Relaxed surfaces of SbSc5Te4 (R-3m)

Miller indices refer to the conventional cell with roughly a = 4.1 Å, c = 50.7 Å. A slab's termination, or an adsorbate's site, needn't be the most stable one. Unless it was free, the lattice is the bulk crystal's, which may come from another functional.

A (01-12) slab (3 Sb, 15 Sc and 12 Te atoms), relaxed in r2SCAN:
30
Lattice="4.1601 0 0 0 17.28 0 0 0 25.8451" pbc="T T F"
Te 0 2.7 7.491
Te 0 9.471 8.344
Sc 2.08 0.835 8.649
Sc 2.08 4.062 9.013
Sb 0 16.215 9.19
Sc 2.08 7.719 9.476
Sc 2.08 10.865 9.906
Te 0 5.768 10.276
Sc 2.08 14.628 10.387
Te 0 12.584 11.148
Te 2.08 2.176 11.171
Sc 0 0.222 11.962
Te 2.08 8.975 12.038
Sc 0 3.732 12.497
Sc 0 7.138 12.923
Sb 2.08 15.778 12.923
Sc 0 10.543 13.348
Te 2.08 5.3 13.807
Sc 0 14.054 13.883
Te 0 1.691 14.697
Te 2.08 12.1 14.674
Sc 2.08 16.927 15.458
Te 0 8.508 15.569
Sc 2.08 3.41 15.939
Sc 2.08 6.557 16.37
Sb 0 15.341 16.656
Sc 2.08 10.213 16.832
Sc 2.08 13.44 17.196
Te 0 4.804 17.502
Te 0 11.575 18.354

A (0 1 -1 14) slab (4 Sb, 20 Sc and 16 Te atoms), relaxed in r2SCAN:
40
Lattice="4.1601 0 0 0 23.9897 0 0 0 23.9612" pbc="T T F"
Te 0 9.644 7.397
Te 0 23.75 7.733
Sb 0 13.818 7.851
Sc 2.08 11.725 7.994
Te 0 3.93 8.273
Sc 0 6.852 8.29
Sc 2.08 1.738 8.391
Sc 2.08 15.706 8.516
Te 0 17.992 8.467
Sc 0 20.908 8.573
Te 2.08 7.285 10.163
Sc 2.08 4.38 10.414
Sc 0 9.439 10.351
Te 2.08 21.386 10.426
Sc 2.08 18.455 10.566
Sc 0 23.493 10.652
Sb 2.08 11.403 10.773
Sc 0 13.415 10.809
Te 2.08 1.515 11.224
Te 2.08 15.538 11.379
Te 0 4.667 12.582
Te 0 18.689 12.738
Sc 2.08 6.79 13.152
Sb 0 8.801 13.188
Sc 2.08 20.701 13.309
Sc 0 1.75 13.395
Sc 0 15.825 13.547
Te 0 22.809 13.536
Sc 2.08 10.766 13.61
Te 0 12.919 13.799
Sc 0 4.498 15.445
Sc 2.08 23.287 15.388
Te 2.08 2.213 15.494
Sc 0 18.467 15.571
Sc 2.08 13.352 15.671
Te 2.08 16.275 15.688
Sc 0 8.479 15.967
Sb 2.08 6.387 16.11
Te 2.08 20.444 16.228
Te 2.08 10.561 16.565

A (10-11) slab (3 Sb, 15 Sc and 12 Te atoms), relaxed in r2SCAN with the first 11 atoms held:
30
Lattice="4.1601 0 0 -2.0801 17.1543 0 0 0 26.5126" pbc="T T F"
Te 2.08 3.484 11.524
Sc 0 15.641 11.875
Sc 0 12.122 12.122
Sc 0 8.703 12.362
Sc 0 5.285 12.602
Sc 0 1.766 12.848
Te 2.08 13.922 13.199
Te 2.08 7.082 13.679
Sb 2.08 0.252 14.159
Te 0 10.577 14.638
Te 0 3.737 15.118
Te 0 10.099 7.432
Te 0 3.228 7.884
Sc 2.08 8.591 8.839
Sc 2.08 11.798 8.771
Sc 2.08 4.913 9.066
Sc 2.08 1.629 9.389
Te 0 13.619 9.586
Te 0 6.823 10.018
Sb 2.08 17.105 10.446
Te 2.08 10.293 11.151
Sc 2.08 12.393 15.569
Sc 2.08 15.985 15.677
Sc 2.08 8.863 15.897
Sc 2.08 5.63 16.102
Sc 2.08 1.99 16.346
Te 0 13.997 16.886
Te 0 7.336 17.334
Sb 0 0.989 18.068
Sc 0 16.375 18.343

A (01-15) slab (3 Sb, 15 Sc and 12 Te atoms), relaxed in r2SCAN with the first 12 atoms held:
30
Lattice="4.1601 0 0 2.0801 18.1352 0 0 0 25.1039" pbc="T T F"
Te 2.08 4.517 10.85
Te 4.16 8.159 10.855
Sc 4.16 2.507 11.417
Te 2.08 0.496 11.984
Te 2.08 14.99 11.979
Sc 4.16 12.887 12.514
Sc 4.16 5.74 12.552
Sb 2.08 10.978 13.117
Sc 4.16 9.069 13.719
Sc 4.16 16.215 13.682
Te 4.16 3.324 14.249
Te 2.08 6.966 14.254
Te 4.16 5.725 7.404
Sc 2.08 3.715 8.177
Te 4.16 1.731 8.527
Te 4.16 16.106 8.549
Sc 2.08 6.804 9.168
Sc 2.08 14.1 9.299
Sb 4.16 12.102 9.526
Sc 2.08 17.374 10.184
Sc 2.08 10.314 10.41
Sc 2.08 1.326 14.674
Te 4.16 13.723 15.37
Te 2.08 17.558 15.47
Sc 2.08 11.588 15.836
Sc 2.08 4.668 15.937
Sb 4.16 9.791 16.722
Sc 2.08 15.078 16.731
Sc 2.08 7.822 16.951
Te 4.16 5.739 17.69
